Relaxed structures: amorphous SiO2/HfO2 with an oxide layer of 75% Yb and 25% Dy

Each slab has the added oxide between SiO2 below and HfO2 above. Learned potentials melted, quenched and relaxed it. DFT then relaxed only its middle, for up to 12 steps.

A slab (Dy2Hf24O108Si24Yb6), relaxed in r2SCAN:
164
Lattice="10.5 0 0 0 10.5 0 0 0 29" pbc="T T F"
O 5.676 0.878 5.279
O 5.989 3.707 5.411
O 4.788 8.552 5.494
O 7.83 5.786 5.686
O 5.156 6.067 6.041
O -0.001 6.681 6.133
Si 5.198 10.013 6.098
Si 5.959 2.256 6.161
Si 6.423 5.077 6.187
O 2.629 6.923 6.173
Si 4.192 7.309 6.4
Si 8.938 6.659 6.541
O 8.448 8.192 6.534
O 2.158 2.069 6.555
O 1.403 4.589 6.55
O 8.978 0.225 6.769
O 7.445 2.252 6.784
O 3.774 10.405 6.767
Si 1.363 6.176 6.873
O 10.113 2.678 7.077
O 6.44 9.789 7.119
Si 1.163 3.161 7.237
O 4.737 2.256 7.261
Si 8.029 9.513 7.327
Si 3.377 1.341 7.351
Si 8.837 1.728 7.381
O 6.666 4.734 7.781
O 4.245 7.67 7.998
O 8.926 6.031 8.051
O 1.363 6.406 8.501
O 6.693 7.176 8.622
Si 7.486 5.762 8.735
O 2.813 1.052 8.848
O 1.645 3.34 8.792
O 8.263 9.516 8.937
O 8.643 1.626 8.989
Si 5.213 7.354 9.239
Si 2.12 2.183 9.823
Si 8.207 0.332 9.883
Si 0.89 7.043 9.903
O 1.282 8.581 9.887
O 5.127 8.829 10.122
O 7.832 5.293 10.253
O 4.939 6.292 10.372
O 9.848 6.957 10.439
O 6.682 0.512 10.453
O 1.156 1.261 10.669
O 3.242 2.806 10.849
O 1.764 6.171 10.999
Si 5.579 10.04 11.113
O 9.125 0.018 11.168
Dy 2.109 9.878 11.198
Si 8.721 6.188 11.319
O 4.256 0.484 11.519
Si 3.822 1.981 12.116
O 7.652 7.11 12.118
Yb 5.381 7.149 12.241
Si 2.514 6.656 12.326
O 3.117 8.143 12.285
O 9.615 5.25 12.351
O 6.004 9.292 12.473
Si 9.8 0.368 12.579
O 10.233 1.944 12.63
O 3.744 5.761 12.852
O 0.555 9.831 12.901
O 4.818 2.805 13.017
O 2.496 1.619 13.153
O 1.407 3.947 13.238
Si 1.028 2.352 13.483
Si 0.267 5.166 13.468
O 1.261 6.547 13.488
O 8.737 0.176 13.786
Dy 7.558 8.784 13.94
Yb 3.731 4.121 14.224
O 6.132 7.113 14.472
O 9.366 7.786 14.548
Hf 0.845 8.476 14.691
O 10.224 4.832 14.913
O 0.658 1.914 14.99
O 2.664 9.023 15.232
O 4.543 0.259 15.705
O 4.555 5.374 15.686
Yb 2.365 0.821 15.83
Yb 9.123 0.9 15.808
Si 5.92 6.219 15.82
O 3.349 2.849 15.856
O 0.26 9.971 15.928
Yb 9.253 6.252 16.013
O 7.127 9.939 15.966
O 7.147 1.925 16.062
O 7.224 5.255 16.133
Si 5.95 0.706 16.387
O 0.723 7.435 16.434
Yb 3.914 8.765 16.94
O 5.838 7.329 17.1
O 5.358 1.992 17.492
O 9.272 2.334 17.543
Hf 7.254 3.442 17.569
O 1.799 2.041 17.672
Hf 3.705 3.429 17.703
O 8.902 7.646 17.714
O 9.21 4.853 17.793
Hf 0.244 8.902 17.808
O 2.175 9.891 17.762
O 5.601 10.097 17.839
O 9.001 10.19 17.802
O 2.027 4.69 17.851
O 5.503 4.47 17.994
Hf 7.309 8.918 18.066
Hf 0.335 3.512 18.23
O 3.686 7.238 18.622
O 7.272 2.169 19.185
Hf 5.482 6.102 19.203
O 0.487 7.364 19.16
Hf 2.07 0.814 19.304
Hf 9.031 1.071 19.317
Hf 2.114 6.142 19.282
Hf 8.97 6.222 19.305
Hf 5.393 1.005 19.351
O 3.71 2.208 19.358
O 7.095 7.428 19.416
O 0.247 2.171 19.677
O 7.357 4.947 19.682
O 0.294 10.123 19.66
O 7.325 10.151 19.747
O 0.266 4.892 19.784
O 3.799 4.984 19.819
O 3.817 10.23 19.817
O 2.043 0.827 21.394
O 5.543 0.831 21.395
O 9.036 0.832 21.395
O 2.044 6.077 21.393
O 5.542 6.08 21.393
O 9.035 6.081 21.394
O 2.048 3.551 21.586
O 5.548 3.554 21.591
O 9.047 3.556 21.591
O 2.049 8.802 21.587
O 5.549 8.805 21.591
O 9.046 8.806 21.591
Hf 0.298 4.668 21.878
Hf 3.798 4.669 21.878
Hf 7.296 4.671 21.881
Hf 0.298 9.918 21.878
Hf 3.799 9.919 21.879
Hf 7.296 9.921 21.883
Hf 2.048 2.082 22.978
Hf 5.548 2.083 22.981
Hf 9.047 2.085 22.98
Hf 2.048 7.331 22.976
Hf 5.548 7.332 22.98
Hf 9.047 7.335 22.979
O 0.294 0.789 23.348
O 0.294 6.039 23.346
O 3.797 6.038 23.349
O 3.798 0.789 23.351
O 7.293 0.792 23.355
O 0.3 3.23 23.404
O 3.796 3.23 23.405
O 7.299 3.234 23.406
O 7.293 6.041 23.353
O 0.3 8.48 23.404
O 3.797 8.48 23.405
O 7.299 8.483 23.407

A slab (Dy2Hf24O108Si24Yb6), relaxed in r2SCAN:
164
Lattice="10.5 0 0 0 10.5 0 0 0 29" pbc="T T F"
O 1.223 1.496 5.312
O 0.797 4.043 5.305
O 8.543 4.627 5.281
O 10.306 6.548 5.303
O 5.775 4.204 5.542
O 3.434 2.932 5.596
O 0.224 9.252 5.641
Si 10.056 5 5.785
Si 1.808 2.898 5.921
Si 1.114 0.074 6.093
Si 7.151 4.893 6.105
O 6.842 6.506 6.137
O 2.092 7.518 6.133
O 2.669 10.062 6.146
Si 0.482 7.724 6.185
O 4.549 8.046 6.443
Si 4.738 3.371 6.499
Si 3.081 8.616 6.781
Si 5.918 7.465 7.074
O 5.706 2.26 7.269
O 10.038 4.964 7.416
O 0.391 0.531 7.461
O 8.363 1.619 7.646
O 1.788 3.089 7.558
O 7.397 4.171 7.552
O 6.677 8.809 7.556
O 4.088 4.281 7.695
O 0.072 7.45 7.76
Si 7.131 2.637 8.036
Si 9.507 0.617 8.269
O 2.691 8.867 8.346
Si 2.647 4.184 8.431
O 1.87 5.605 8.42
Si 0.286 5.98 8.441
O 5.611 6.534 8.366
O 8.942 9.605 8.373
Si 7.537 9.067 8.901
O 6.999 2.831 9.624
O 9.752 1.002 9.805
O 10.011 5.831 9.81
O 7.394 7.732 9.826
Si 5.884 7.077 9.868
Si 3.141 8.523 9.877
O 6.878 10.237 9.911
O 2.939 3.84 10.004
O 4.749 8.208 10.014
O 3.073 10.014 10.587
O 2.297 7.455 10.679
O 0.825 2.703 10.829
O 5.868 6.014 11.123
Si 10.421 1.42 11.168
Si 6.21 0.064 11.338
Si 2.009 3.653 11.316
Si 10.142 5.498 11.348
Dy 6.64 3.526 11.58
O 9.116 4.299 11.732
O 1.216 5.066 11.685
O 0.874 0.308 11.824
O 5.977 1.546 11.766
Si 2.362 10.253 11.995
O 9.829 6.804 12.191
O 9.322 1.798 12.285
O 5.817 9.478 12.374
O 2.857 3.097 12.549
Si 5.762 6.372 12.804
Yb 2.242 6.864 12.793
O 3.448 0.644 12.883
Si 9.286 3.245 13.048
O 2.229 9.014 13.002
O 4.445 7.27 13.072
O 7.28 6.884 13.207
O 5.609 4.861 13.393
Si 8.911 7.275 13.498
O 7.8 3.369 13.626
O 9.256 8.786 13.73
Si 3.003 1.985 13.767
O 0.085 3.61 13.898
Yb 4.315 9.278 14.004
O 2.514 5.308 14.241
O 1.628 1.497 14.438
O 0.977 7.245 14.5
O 9.22 6.107 14.622
Yb 0.573 9.354 14.732
O 4.184 2.392 14.779
Dy 7.399 4.981 15.125
Hf 0.691 5.395 15.249
Yb 4.114 4.634 15.375
O 5.629 6.518 15.521
O 2.726 9.487 15.547
O 9.74 0.647 15.636
O 5.547 9.748 15.633
Hf 0.348 2.251 15.829
O 9.553 3.84 16.144
O 1.992 3.772 16.244
O 6.007 3.709 16.251
O 8.066 8.546 16.275
Yb 5.55 1.382 16.415
Hf 6.22 8.09 16.539
O 0.403 9.168 16.939
O 0.731 5.808 17.207
Hf 9.035 9.879 17.294
O 7.418 0.759 17.443
Hf 2.288 9.801 17.411
O 3.93 0.6 17.529
O 1.081 1.199 17.455
O 7.461 5.91 17.54
O 4.086 5.277 17.708
Yb 9.389 4.876 18.045
Hf 6.081 4.45 18.166
Hf 2.087 4.546 18.188
O 3.078 8.275 18.363
O 5.488 2.543 18.491
O 5.794 7.892 18.472
O 7.793 3.507 18.775
O 0.35 3.608 18.811
O 8.56 8.786 18.921
O 2.7 2.876 19.172
Hf 7.443 1.615 19.259
Hf 0.783 1.779 19.346
Hf 4.046 6.884 19.271
Hf 4.044 1.399 19.355
Hf 7.628 7.185 19.404
O 9.375 0.919 19.483
O 2.272 0.356 19.754
O 2.472 5.743 19.771
O 5.829 5.703 19.802
O 9.099 5.937 19.824
O 5.836 0.485 19.885
O 0.552 1.744 21.448
O 4.059 1.74 21.443
O 7.564 1.74 21.443
O 4.068 6.995 21.449
O 0.562 6.996 21.457
O 7.563 6.993 21.452
O 0.559 4.47 21.646
O 4.062 4.467 21.634
O 7.562 4.465 21.643
O 0.557 9.715 21.649
O 4.058 9.715 21.642
O 7.562 9.712 21.645
Hf 2.308 0.332 21.932
Hf 5.811 0.329 21.926
Hf 9.308 0.333 21.933
Hf 2.313 5.586 21.933
Hf 5.812 5.584 21.931
Hf 9.31 5.585 21.939
Hf 0.558 2.997 23.033
Hf 4.06 2.997 23.025
Hf 7.559 2.993 23.029
Hf 0.559 8.248 23.042
Hf 4.061 8.246 23.035
Hf 7.56 8.245 23.039
O 2.308 1.705 23.399
O 5.811 1.701 23.395
O 9.306 1.702 23.406
O 2.318 6.954 23.407
O 5.811 6.951 23.408
O 9.309 6.953 23.414
O 2.313 4.145 23.455
O 5.807 4.143 23.456
O 9.308 4.144 23.463
O 2.309 9.397 23.463
O 5.81 9.395 23.459
O 9.308 9.396 23.467

A slab (Dy2Hf24O108Si24Yb6), relaxed in r2SCAN:
164
Lattice="10.5 0 0 0 10.5 0 0 0 29" pbc="T T F"
O 4.267 8.167 5.222
O 5.078 5.465 5.275
O 4.216 2.88 5.35
O 3.462 0.288 5.465
O 1.594 2.156 5.744
O 9.48 2.924 5.662
O 6.843 3.628 5.714
Si 5.203 6.975 5.901
O 1.657 8.867 5.861
Si 3.172 1.799 6.021
Si 5.261 3.991 5.975
O 6.788 7.422 6.003
Si 3.259 9.254 5.972
O 10.28 0.239 6.097
O 8.656 5.58 6.184
O 9.494 8.159 6.233
Si 0.085 1.847 6.293
Si 8.335 3.964 6.289
Si 0.212 9.227 6.584
Si 8.275 7.118 6.665
O 4.516 6.729 7.341
O 3.715 9.208 7.542
O 3.427 1.845 7.632
O 4.916 3.97 7.587
O 0.013 2.103 7.895
O 8.313 3.641 7.869
O 0.502 9.185 8.203
O 8.092 7.309 8.285
Si 3.869 7.798 8.34
Si 4.4 2.756 8.561
Si 9.313 2.744 8.763
O 2.362 7.375 8.768
O 5.733 1.923 8.956
Si 1.036 8.135 9.311
O 8.393 1.565 9.358
O 4.851 7.947 9.594
O 10.327 7.104 9.676
Si 8.724 7.445 9.76
O 3.609 3.085 9.912
Si 6.918 1.77 10.021
O 9.867 3.694 9.999
O 8.492 9.01 10.102
O 1.371 9.005 10.616
O 1.852 4.752 10.812
O 8.048 6.488 10.898
O 6.822 0.501 10.99
O 6.95 3.084 10.964
Si 2.721 3.384 11.231
Si 0.416 4.038 11.206
Si 4.915 8.297 11.165
Si 7.662 9.662 11.342
O 1.205 2.542 11.431
O 3.83 9.463 11.476
O 6.428 8.645 11.565
Si 2.285 9.24 11.929
O 4.452 7.039 12.06
O 8.847 9.921 12.429
Si 7.35 3.129 12.527
Si 7.938 6.255 12.519
Yb 10.339 1.014 12.62
O 3.49 3.318 12.592
O 10.492 4.67 12.613
O 1.762 0.057 12.687
O 7.868 4.644 12.818
O 2.032 8.069 13.033
O 8.608 2.25 13.068
O 9.208 6.959 13.245
O 6.6 6.679 13.314
O 6.147 2.699 13.506
Si 4.991 6.794 13.584
Yb 0.88 6.393 13.713
O 6.796 9.633 14.012
O 4.193 5.589 14.213
Yb 4.424 3.598 14.441
O 10.399 0.268 14.527
Yb 8.908 8.847 14.478
O 4.779 8.065 14.614
Yb 1.809 9.745 14.778
Dy 6.87 1.069 14.947
Dy 8.889 4.126 14.954
O 0.434 8.002 15.189
Si 6.057 8.847 15.243
O 3.617 0.245 15.27
O 0.118 2.892 15.607
O 1.33 5.455 15.637
O 6.828 4.581 15.751
O 7.242 7.86 15.752
O 2.915 2.678 15.856
O 9.196 5.964 16.03
O 8.16 2.356 16.137
O 8.499 10.214 16.056
O 5.322 2.149 16.174
Si 3.833 1.396 16.358
O 5.963 9.944 16.45
Hf 9.985 1.149 16.464
Hf 0.277 6.8 16.844
O 1.177 10.384 16.784
Hf 1.48 3.767 16.938
Yb 7.352 6.285 17.193
Hf 6.747 3.368 17.373
O 3.592 0.91 17.904
O 9.143 8.046 17.877
O 3.761 8.404 17.915
Hf 7.531 9.541 17.907
O 3.051 4.318 17.974
O 8.295 4.433 18.142
O 5.759 5.035 18.053
O 0.461 5.137 18.127
O 8.782 0.773 18.152
O 0.455 2.246 18.175
Hf 2.272 9.631 18.327
O 1.157 7.851 18.385
O 6.555 7.799 18.501
O 5.796 2.641 18.983
O 6.025 10.162 19.192
Hf 4.358 4.491 19.348
Hf 9.662 4.563 19.49
Hf 4.875 8.197 19.471
Hf 9.983 1.08 19.648
O 0.763 10.008 19.643
Hf 4.729 1.132 19.672
Hf 10.097 8.24 19.675
O 4.024 6.387 20.012
O 8.756 9.727 20.02
O 3.528 9.851 20.037
O 3.529 2.755 20.122
O 9.046 2.788 20.138
O 9.187 6.394 20.059
O 1.786 1.087 21.648
O 7.036 1.084 21.648
O 1.786 4.585 21.649
O 7.033 4.586 21.649
O 1.786 8.086 21.647
O 7.036 8.082 21.647
O 4.313 1.086 21.849
O 9.566 1.083 21.848
O 4.314 4.588 21.848
O 9.564 4.58 21.849
O 4.315 8.086 21.846
O 9.564 8.083 21.845
Hf 3.203 2.837 22.132
Hf 8.453 2.831 22.134
Hf 3.202 6.337 22.133
Hf 8.453 6.332 22.132
Hf 3.203 9.835 22.133
Hf 8.454 9.834 22.132
Hf 0.542 1.081 23.235
Hf 5.789 1.084 23.235
Hf 0.539 4.58 23.235
Hf 5.788 4.586 23.236
Hf 0.539 8.082 23.234
Hf 5.791 8.084 23.234
O 1.837 2.833 23.605
O 7.084 2.833 23.604
O 1.837 6.335 23.606
O 7.088 6.337 23.607
O 1.837 9.833 23.605
O 7.086 9.837 23.604
O 4.643 2.838 23.661
O 9.896 2.831 23.66
O 4.646 6.338 23.659
O 9.897 6.332 23.657
O 4.645 9.834 23.659
O 9.896 9.832 23.659

A slab (Dy2Hf24O108Si24Yb6), relaxed in r2SCAN:
164
Lattice="10.5 0 0 0 10.5 0 0 0 29" pbc="T T F"
O 6.141 0.869 5.144
O 5.346 5.989 5.322
O 4.824 8.987 5.265
O 8.602 1.873 5.431
O 6.362 3.542 5.37
O 3.577 0.885 5.764
Si 7.016 2.098 5.771
Si 4.957 0.007 5.872
O 0.947 1.643 5.905
O 10.083 3.88 5.894
Si 5.143 7.518 5.932
O 1.465 5.712 5.998
O 9.335 6.486 5.955
Si 9.977 2.309 6.239
Si 5.979 4.816 6.3
Si 10.425 5.354 6.45
O 6.708 7.78 6.412
Si 2.174 0.802 6.585
O 1.809 9.721 6.556
Si 7.979 6.825 6.83
O 3.753 7.246 6.795
O 7.331 5.355 7.019
Si 2.366 6.455 7.149
O 6.782 2.084 7.383
O 5.356 10.391 7.469
O 5.014 4.557 7.581
O 1.222 7.476 7.694
O 9.706 1.882 7.786
Si 1.21 9.049 7.904
O 10.347 5.186 8.065
O 8.545 7.534 8.15
Si 6.513 0.741 8.24
O 2.41 1.189 8.181
O 10.334 9.829 8.179
O 2.702 5.34 8.276
O 7.905 10.429 8.259
Si 9.359 0.531 8.62
Si 4.13 4.897 8.897
O 2.085 9.426 9.257
O 8.318 3.715 9.36
Si 9.676 4.556 9.413
Si 2.321 0.495 9.635
O 6.131 1.181 9.707
O 4.242 3.617 9.816
O 4.771 6.162 9.753
Si 8.718 7.3 9.759
Yb 6.46 3.158 10.005
O 9.104 0.764 10.244
O 0.36 3.759 10.162
O 9.355 5.905 10.246
O 7.177 7.259 10.298
O 1.12 1.25 10.415
O 9.712 8.39 10.445
O 3.557 0.704 10.61
Si 5.974 6.354 10.867
Si 0.817 2.649 11.223
O 6.259 4.856 11.407
Si 9.366 0.765 11.839
Yb 3.902 3.934 11.926
O 5.286 9.968 11.929
Si 4.346 0.798 12.003
Si 10.337 8.392 11.985
O 5.14 2.22 12.14
O 2.043 3.156 12.077
O 5.454 7.247 12.132
O 10.034 2.213 12.183
O 1.388 8.217 12.388
O 10.203 10.01 12.399
O 9.366 7.44 12.825
Si 5.418 8.675 12.843
O 8.061 0.776 12.877
O 3.397 0.612 13.348
O 4.274 4.973 13.621
O 6.889 8.915 13.572
O 4.283 8.613 13.994
Yb 2.097 9.389 13.956
Si 7.396 10.396 14.127
Yb 7.982 6.836 14.184
Dy 7.549 2.923 14.329
O 6.287 0.979 14.57
O 7.714 4.926 14.995
Si 4.162 4.353 15.065
Dy 4.269 1.435 15.326
O 3.055 3.242 15.412
O 8.275 9.948 15.413
O 9.038 2.069 15.538
O 5.57 3.468 15.458
O 0.557 9.959 15.518
O 2.286 7.865 15.575
O 9.241 7.443 15.739
O 6.347 7.278 15.751
Hf 4.369 8.17 15.984
O 4.199 5.639 16.084
O 3.316 10.138 16.294
Hf 0.456 8.119 16.474
Hf 9.709 0.585 16.558
O 5.841 9.622 16.598
Yb 6.378 5.177 16.734
Hf 7.697 8.418 16.959
O 9.489 9.186 17.584
O 0.88 1.381 17.787
O 4.389 1.577 17.801
O 1.031 6.575 17.779
O 7.81 6.559 17.804
O 4.313 7.34 17.841
O 7.87 1.006 17.926
Yb 3.023 5.532 17.914
Hf 2.626 0.193 18.115
Hf 5.964 0.206 18.288
O 4.807 4.424 18.449
O 1.491 9.103 18.397
O 7.357 3.992 18.495
O 6.685 8.906 18.879
O 2.398 3.814 19.092
O 4.244 9.791 19.111
Hf 8.115 2.361 19.406
Hf 4.235 2.864 19.395
O 9.679 3.838 19.4
Hf 8.143 5.59 19.42
Hf 0.799 2.629 19.458
Hf 1.032 7.542 19.503
Hf 4.997 7.954 19.54
O 2.638 1.398 19.901
O 6.164 1.63 19.893
O 2.816 6.753 19.926
O 9.771 1.345 20.024
O 6.318 6.427 20.029
O 9.801 6.609 20
O 1.012 2.643 21.607
O 4.506 2.646 21.605
O 8.014 2.643 21.604
O 1.011 7.892 21.602
O 4.506 7.895 21.602
O 8.014 7.893 21.599
O 1.015 0.116 21.797
O 4.514 0.12 21.796
O 8.015 0.118 21.798
O 1.017 5.365 21.798
O 4.514 5.369 21.797
O 8.016 5.367 21.791
Hf 2.764 1.237 22.089
Hf 6.266 1.235 22.088
Hf 9.766 1.234 22.089
Hf 2.764 6.486 22.088
Hf 6.266 6.484 22.083
Hf 9.767 6.484 22.085
Hf 1.015 3.899 23.191
Hf 4.514 3.902 23.188
Hf 8.016 3.901 23.184
Hf 1.014 9.148 23.187
Hf 8.015 9.147 23.185
Hf 4.514 9.151 23.186
O 2.764 2.61 23.561
O 6.264 2.61 23.556
O 9.765 2.607 23.56
O 9.764 5.05 23.614
O 2.767 5.052 23.618
O 6.268 5.05 23.612
O 2.762 7.859 23.557
O 6.265 7.859 23.551
O 9.764 7.856 23.554
O 2.766 10.301 23.616
O 6.264 10.299 23.614
O 9.765 10.297 23.616

A slab (Dy2Hf24O108Si24Yb6), relaxed in r2SCAN:
164
Lattice="10.5 0 0 0 10.5 0 0 0 29" pbc="T T F"
O 1.266 4.502 5.159
O 9.204 5.132 5.336
O 0.423 7.21 5.267
O 2.024 1.841 5.484
O 6.231 4.824 5.524
O 7.524 7.031 5.592
O 1.295 9.807 5.552
Si 0.225 5.643 5.723
O 9.134 9.117 5.707
O 6.347 9.361 5.673
O 3.734 3.728 5.868
Si 7.704 5.474 5.93
Si 2.143 3.384 5.988
Si 0.193 8.676 5.992
O 3.873 10.435 6.076
Si 2.305 0.413 6.218
Si 7.675 8.526 6.154
Si 4.957 4.532 6.552
Si 5.14 9.681 6.749
O 4.251 5.845 7.19
O 0.579 5.734 7.317
O 1.551 3.405 7.53
O 7.866 5.01 7.479
O 4.654 8.32 7.488
O 0.396 8.59 7.584
O 2.048 0.667 7.801
O 5.615 3.677 7.769
O 7.579 8.41 7.779
O 5.914 10.472 7.95
O 7.849 2.363 8.218
Si 7.139 3.821 8.298
Si 4.088 7.032 8.278
Si 1.022 4.642 8.441
O 2.556 7.418 8.628
Si 7.001 9.549 8.774
Si 1.189 8.236 8.932
O 8.254 0.004 9.256
Si 2.579 1.221 9.322
O 2.353 5.081 9.252
O 10.342 4.328 9.442
Si 7.821 1.525 9.638
O 3.864 0.292 9.665
O 4.857 6.732 9.678
O 3.087 2.739 9.772
O 7.216 4.382 9.835
O 0.413 6.842 10.008
O 0.978 9.337 9.981
O 6.259 1.49 10.148
O 6.107 9.353 10.154
O 1.36 1.188 10.405
Si 2.745 4.141 10.505
Si 5.259 0.245 10.56
O 8.759 2.436 10.625
Si 0.121 5.396 10.684
Si 8.162 3.906 11.058
O 4.123 4.729 11.168
Si 0.964 10.333 11.246
Si 4.692 6.367 11.258
O 1.396 4.505 11.485
O 9.289 5.007 11.556
O 10.148 0.007 12.071
O 4.814 0.381 12.094
O 6.086 6.19 12.104
O 3.614 7.106 12.149
O 2.197 9.876 12.18
O 7.217 3.572 12.332
O 7.417 0.911 12.557
O 3.044 2.553 12.968
Yb 4.859 3.663 12.982
O 8.157 7.794 12.973
Hf 3.245 0.52 13.316
Si 7.509 2.26 13.376
Si 6.889 6.937 13.421
Dy 8.599 9.827 13.381
Yb 0.83 2.797 13.548
O 5.745 7.967 14.038
O 9.017 2.379 14.06
O 1.448 0.957 14.319
O 6.213 2.701 14.322
Yb 3.841 7.073 14.287
O 4.525 5.055 14.465
O 7.29 5.818 14.534
O 3.53 9.959 14.984
O 7.368 0.051 15.137
O 1.044 3.72 15.316
O 9.986 9.726 15.463
Yb 6.263 4.497 15.738
Yb 5.71 9.462 15.79
Hf 1.453 10.214 15.924
Yb 8.854 1.254 16.013
O 1.475 8.03 16.047
O 4.4 7.594 16.284
O 7.383 2.856 16.714
Dy 9.507 7.867 16.658
O 7.309 8.25 16.724
O 0.406 1.331 16.811
Hf 1.255 3.084 17.128
O 2.946 1.858 17.227
Hf 2.825 7.525 17.48
O 2.188 5.574 17.551
O 5.647 5.38 17.715
O 5.557 0.251 17.772
O 2.229 9.682 17.827
O 8.447 6.211 17.903
O 8.38 0.748 18.026
Hf 6.555 7.181 18.198
Hf 6.756 1.916 18.309
O 10.38 3.99 18.381
O 9.996 8.834 18.581
Si 3.372 2.041 18.78
O 4.668 8.115 18.759
O 4.854 2.762 18.863
O 2.277 3.204 19.177
Hf 8.829 4.88 19.329
O 1.855 7.53 19.316
O 7.252 3.529 19.44
Hf 1.695 5.239 19.441
O 7.077 8.729 19.46
Hf 1.275 9.414 19.498
Hf 5.301 9.813 19.506
Hf 8.657 10.048 19.546
Hf 5.373 4.628 19.571
O 3.491 0.729 19.825
O 3.614 5.587 20.027
O 6.866 5.997 20.005
O 10.449 0.391 20.081
O 6.877 0.705 20.083
O 10.385 5.921 20.097
O 1.702 4.672 21.668
O 5.206 4.663 21.671
O 8.702 4.667 21.668
O 1.697 9.918 21.668
O 5.204 9.914 21.673
O 8.694 9.917 21.671
O 1.703 1.942 21.869
O 5.203 1.939 21.876
O 8.7 1.942 21.872
O 1.7 7.194 21.853
O 5.199 7.188 21.861
O 8.698 7.192 21.858
Hf 10.449 6.077 22.146
Hf 3.45 0.828 22.163
Hf 6.951 0.825 22.164
Hf 10.45 0.828 22.157
Hf 3.448 6.075 22.151
Hf 6.95 6.073 22.151
Hf 1.699 8.658 23.247
Hf 8.699 8.656 23.25
Hf 1.703 3.414 23.254
Hf 5.204 3.41 23.258
Hf 8.704 3.413 23.256
Hf 5.201 8.655 23.251
O 3.45 4.701 23.623
O 6.954 4.7 23.626
O 10.451 4.702 23.619
O 3.445 9.946 23.625
O 6.948 9.944 23.631
O 10.445 9.947 23.622
O 3.452 2.262 23.69
O 6.954 2.26 23.692
O 10.454 2.262 23.685
O 3.447 7.506 23.677
O 6.949 7.504 23.678
O 10.45 7.506 23.673

A slab (Dy2Hf24O108Si24Yb6), relaxed in r2SCAN:
164
Lattice="10.5 0 0 0 10.5 0 0 0 29" pbc="T T F"
O 4.432 2.27 5.096
O 1.666 3.479 5.213
O 6.175 0.134 5.381
O 9.395 3.806 5.44
O 7.003 2.709 5.514
Si 5.783 1.675 5.823
Si 3.135 2.977 5.829
O 8.606 9.774 5.765
O 6.801 7.912 6.038
O 7.207 5.324 6.056
O 0.163 8.031 6.088
Si 0.353 3.848 6.164
Si 7.929 3.869 6.167
Si 7.053 9.508 6.207
O 0.58 0.2 6.322
O 3.737 4.37 6.394
O 2.503 6.864 6.541
Si 10.016 9.482 6.504
O 2.725 1.775 6.834
O 0.433 5.36 6.781
Si 6.63 6.561 6.943
Si 0.928 6.899 6.994
Si 3.577 5.791 7.14
O 5.041 6.431 7.232
Si 1.262 1.297 7.324
O 0.365 2.667 7.311
O 5.627 1.62 7.458
O 8.175 3.65 7.753
O 6.676 9.743 7.78
O 9.646 9.429 8.073
O 7.392 6.573 8.387
Si 6.426 0.661 8.515
O 0.65 7.372 8.549
O 2.892 5.455 8.571
O 1.536 0.612 8.753
O 7.923 1.244 8.778
Si 8.312 2.796 9.083
Si 10.291 8.513 9.266
O 5.275 0.217 9.593
O 4.217 7.958 9.598
Si 3.599 6.417 9.809
O 9.698 3.063 9.886
Si 8.091 6.581 9.883
O 7.088 3.268 10.054
O 8.936 8.012 10.098
O 4.829 5.396 10.164
O 9.286 5.516 10.181
Si 0.892 0.308 10.253
O 0.888 9.15 10.255
Si 4.958 9.268 10.378
O 9.888 0.537 10.749
O 6.412 8.918 10.916
O 2.054 0.98 11.144
Si 9.68 4.201 11.073
O 7.072 6.238 11.106
O 2.696 6.543 11.165
Si 5.733 5.436 11.488
Yb 8.162 9.954 11.465
O 3.931 9.675 11.604
Si 7.184 2.962 11.658
O 7.167 1.389 11.945
O 0.5 4.386 11.971
O 8.527 3.744 12.143
Si 3.124 0.458 12.227
O 5.933 3.929 12.168
O 4.271 1.513 12.678
O 4.839 6.074 12.677
Si 3.237 6.491 12.705
O 2.569 5.155 13.387
O 7.624 9.52 13.401
Si 1.136 4.3 13.484
O 2.217 0.189 13.555
Yb 6.01 0.499 13.645
O 1.909 2.851 13.66
O 3.152 7.73 13.672
Dy 4.324 3.363 13.941
Si 1.8 1.431 14.545
O 6.083 2.363 14.495
O 0.255 4.746 14.718
O 0.349 1.312 15.142
O 5.136 9.739 15.182
O 6.07 7.169 15.448
Yb 7.353 8.987 15.399
O 3.111 1.688 15.529
Hf 4.011 8.03 15.458
O 7.555 0.664 15.653
O 5.069 4.216 15.932
O 2.53 9.159 16.159
O 7.778 4.086 16.349
Hf 6.71 2.329 16.404
O 3.139 6.45 16.438
O 9.162 9.121 16.433
Yb 9.607 0.646 16.644
Hf 6.473 5.651 16.615
Dy 10.019 4.933 16.807
Hf 3.432 0.169 17.02
Yb 3.31 4.433 17.205
O 5.121 1.47 17.476
O 0.649 6.694 17.538
O 1.224 3.704 17.592
O 4.465 8.66 17.61
O 1.685 0.911 17.717
O 8.172 6.436 17.659
O 8.181 1.84 17.835
O 5.135 6.076 17.956
Hf 2.45 7.315 18.194
Yb 9.934 8.278 18.242
O 4.521 3.661 18.831
O 1.435 8.933 18.912
O 9.809 10.409 18.906
O 2.613 5.343 19.103
O 3.698 0.016 19.219
O 9.831 4.712 19.236
O 6.699 10.078 19.31
Hf 5.098 8.854 19.445
Hf 1.28 0.394 19.53
Hf 4.715 1.812 19.473
Hf 1.08 3.847 19.541
Hf 8.123 0.905 19.572
Hf 8.288 5.914 19.662
Hf 4.92 5.454 19.777
O 6.72 4.756 19.898
O 3.56 7.537 19.98
O 10.388 2.144 20.055
O 2.707 2.272 20.094
O 6.368 7.363 20.096
O 9.601 7.418 20.119
O 6.556 2.108 20.167
O 1.277 0.86 21.728
O 4.779 0.863 21.728
O 8.285 0.859 21.728
O 1.276 6.109 21.729
O 4.775 6.112 21.727
O 8.285 6.111 21.728
O 1.277 3.388 21.924
O 4.773 3.391 21.921
O 8.274 3.388 21.926
O 1.273 8.638 21.927
O 4.773 8.639 21.924
O 8.271 8.637 21.926
Hf 3.025 2.276 22.211
Hf 6.523 2.278 22.212
Hf 10.025 2.275 22.211
Hf 3.022 7.527 22.213
Hf 6.521 7.526 22.214
Hf 10.023 7.525 22.214
Hf 1.276 4.861 23.313
Hf 4.774 4.862 23.311
Hf 8.277 4.861 23.312
Hf 1.274 10.112 23.313
Hf 4.774 10.113 23.313
Hf 8.274 10.111 23.313
O 3.024 0.907 23.684
O 6.526 0.906 23.683
O 10.026 0.905 23.686
O 3.026 3.716 23.738
O 6.522 3.716 23.737
O 10.026 3.715 23.735
O 3.024 6.157 23.686
O 6.525 6.155 23.683
O 10.027 6.156 23.688
O 3.025 8.967 23.738
O 6.52 8.965 23.741
O 10.021 8.965 23.738
